Relaxed surfaces of GeAs3S6 (R3)

Miller indices refer to the conventional cell with roughly a = 6.2 Å, c = 21.6 Å. A slab's termination, or an adsorbate's site, needn't be the most stable one. Unless it was free, the lattice is the bulk crystal's, which may come from another functional.

A (0001) slab (6 As, 2 Ge and 12 S atoms), relaxed in r2SCAN+rVV10 with the first 10 atoms held:
20
Lattice="6.161 0 0 -3.0805 5.3355 0 0 0 26.0906" pbc="T T F"
S 0.88 1.812 10.657
S -1.951 3.667 10.657
S 1.071 5.192 10.657
Ge 0 0 11.766
As 0 3.557 11.797
S 1.904 0.212 14.294
S 5.025 1.543 14.294
S 2.312 3.58 14.294
As 0 0 15.532
As 3.08 1.779 15.486
S 2.311 0.005 6.786
S 5.001 1.999 6.786
S 1.929 3.332 6.786
As 3.08 1.779 7.974
As 0 3.557 7.958
S 3.934 0.023 17.882
S 1.134 1.917 17.882
S 4.174 3.395 17.882
As 3.08 1.779 19.012
Ge 0 3.557 19.106

A (0001) slab (6 As, 2 Ge and 12 S atoms), relaxed in r2SCAN+rVV10 with the first 10 atoms held:
20
Lattice="6.161 0 0 -3.0805 5.3355 0 0 0 26.1193" pbc="T T F"
S -0.769 1.802 10.587
S 1.904 3.769 10.587
S -1.136 5.1 10.587
As 0 0 11.779
As 0 3.557 11.825
S 4.21 0.11 14.294
S 1.071 1.635 14.294
S 3.961 3.591 14.294
As 0 0 15.433
Ge 3.08 1.779 15.402
S 3.977 0.056 7.102
S 1.14 1.864 7.102
S 4.124 3.416 7.102
Ge 0 3.557 8.017
As 3.08 1.779 8.274
S -1.16 2.04 18.269
S 1.894 3.311 18.269
S -0.734 5.32 18.269
As 3.08 1.779 19.447
As 0 3.557 19.501

A (01-12) slab (9 As, 3 Ge and 18 S atoms), relaxed in r2SCAN+rVV10 with the first 10 atoms held:
30
Lattice="6.161 0 0 0 8.1601 0 0 0 26.5451" pbc="T T F"
S 1.945 0.605 11.819
S 1.071 4.756 11.752
As 0 1.78 12.127
Ge 3.08 5.817 12.106
S 4.985 0.025 13.017
S 4.21 4.092 13.124
As 3.08 1.047 13.748
As 0 5.069 13.72
S 0.88 3.283 14.793
S 2.312 7.327 14.787
S 4.07 7.671 7.046
S 5.182 3.551 7.103
Ge 6.159 0.455 7.557
As 3.251 4.566 7.666
S 2.159 2.734 8.445
S 1.018 6.748 8.497
As 3.041 7.636 9.023
As 0.176 3.672 9.078
S 3.881 5.584 9.731
S 5.462 1.675 9.857
S 3.958 2.43 16.423
S 5.349 6.624 16.366
Ge 6.063 2.96 16.835
As 3.346 7.555 16.959
S 2.295 5.654 17.607
S 1.109 1.275 17.688
As 0.261 6.337 18.354
As 2.992 2.292 18.572
S 5.943 4.168 18.742
S 3.82 0.406 19.276

A (01-18) slab (15 As, 5 Ge and 30 S atoms), relaxed in r2SCAN+rVV10 with the first 17 atoms held:
50
Lattice="6.161 0 0 0 16.0117 0 0 0 25.5079" pbc="T T F"
S 5.392 3.167 10.921
S 0.88 11.199 10.947
As 0 5.295 11.216
As 0 13.271 11.159
S 4.151 9.46 11.844
S 1.945 1.357 11.855
S 4.985 0.174 12.466
S 1.13 8.105 12.544
As 0 2.113 12.806
Ge 0 10.096 12.763
S 3.961 6.457 13.394
S 2.312 14.438 13.368
As 3.08 8.53 13.607
As 3.08 0.554 13.663
S 1.071 4.719 14.292
S 5.025 12.628 14.302
S 1.904 11.444 14.913
S 4.213 2.38 7.154
S 2.049 10.879 7.252
S 1.103 1.26 7.899
S 5.228 9.468 7.862
Ge 6.107 3.165 8.222
S 2.367 7.775 8.45
As 0.167 11.333 8.377
As 3.207 9.826 8.903
As 3.001 1.861 8.962
S 3.969 15.83 9.152
S 5.044 6.052 9.393
S 1.065 14.2 9.459
S 1.956 4.846 10.15
As 3.107 6.802 10.35
S 4.115 12.719 10.386
Ge 2.889 14.618 10.724
S 4.285 3.268 14.823
Ge 3.104 5.133 15.02
As 3.166 13.263 15.499
S 0.887 1.689 15.849
S 5.416 9.856 15.998
As 0.013 3.713 16.071
As 0.071 11.993 16.115
S 2.197 8.402 16.741
S 4.267 15.961 16.788
S 2.899 5.054 17.296
S 5.35 6.955 17.351
S 1.161 14.709 17.552
S 3.656 12.649 17.719
As 0.223 8.929 17.787
Ge 0.056 0.734 17.874
As 3.252 7.056 18.229
As 3.25 14.785 18.418

A (11-23) slab (12 As, 4 Ge and 24 S atoms), relaxed in r2SCAN+rVV10 with the first 13 atoms held:
40
Lattice="8.1601 0 0 2.3258 10.4146 0 0 0 25.2256" pbc="T T F"
S 4.756 7.937 10.473
As 9.207 5.233 11.317
As 9.94 8.714 11.299
S 7.327 5.436 12.594
S 8.185 9.347 12.631
Ge 3.491 1.043 12.701
As 5.069 7.98 12.713
S 6.439 2.183 12.97
S 4.092 9.985 13.084
S 2.431 2.989 13.314
S 3.283 6.704 13.259
As 7.615 3.766 14.14
As 6.881 0.286 14.158
S 9.797 9.829 6.374
As 7.536 7.429 7.125
S 0.991 1.948 7.175
S 5.417 2.404 7.719
S 6.035 6.075 7.744
Ge 5.968 0.264 7.776
S 6.543 9.398 7.757
As 3.216 10.279 7.97
As 2.043 3.238 8.705
S 7.411 0.179 9.648
S 8.314 3.757 9.857
S 2.922 1.553 10.039
As 5.043 2.469 10.027
S 8.915 7.134 9.979
Ge 6.018 6.016 10.13
S 4.234 4.506 10.376
S 5.662 4.402 15.179
S 7.262 7.378 15.156
Ge 2.874 6.804 15.514
S 5.121 0.356 15.584
As 2.364 2.921 15.625
S 8.511 2.179 16.048
S 1.526 5.091 15.962
S 2.062 8.758 16.333
As 6.41 5.895 16.669
As 7.96 8.825 16.698
S 4.453 6.903 17.112

A (11-26) slab (15 As, 5 Ge and 30 S atoms), relaxed in r2SCAN+rVV10 with the first 20 atoms held:
50
Lattice="10.2247 0 0 -3.7123 10.0045 0 0 0 25.6692" pbc="T T F"
As 6.846 2.54 10.935
S 4.89 3.675 10.877
As 0.509 5.88 10.946
Ge 5.586 5.867 10.915
S 5.951 0.465 11.023
As 1.779 2.557 10.976
S 3.529 6.883 11.068
S -0.184 1.603 11.639
S -1.601 5.348 11.67
S -2.97 8.358 11.951
S 1.178 7.989 13.237
As 0.509 0.189 13.306
Ge 5.586 0.176 13.275
As -1.933 6.871 13.336
As 3.134 6.854 13.295
S 3.529 1.192 13.428
S 2.239 4.778 13.383
S 6.328 5.916 13.999
S 4.911 9.661 14.03
S 7.255 2.667 14.311
Ge 7.522 0.789 7.341
S 2.878 6.726 7.499
As 5.01 7.624 7.498
S 1.219 9.817 7.53
S 7.262 2.624 8.695
S 6.257 6.28 8.751
S 4.734 9.375 8.895
As 1.931 8.115 8.976
As 4.394 1.406 9.06
S -0.118 7.151 9.178
S 2.273 0.876 9.445
S 0.772 4.021 9.59
Ge 1.699 4.569 15.528
As 3.337 1.119 15.645
As 8.51 1.302 15.614
As 7.078 4.444 15.694
S -0.39 5.335 15.791
S -1.393 8.928 15.754
S 1.46 2.382 15.997
S 4.884 3.937 16.201
S 5.315 7.495 16.425
S 6.834 0.237 16.788
S 2.473 5.957 17.161
Ge -2.827 8.287 17.31
As 4.619 5.556 17.692
S 8.128 3.264 18.029
As -0.703 4.875 18.076
As 4.326 8.891 18.074
S 6.329 9.957 18.35
S -2.171 6.724 18.684
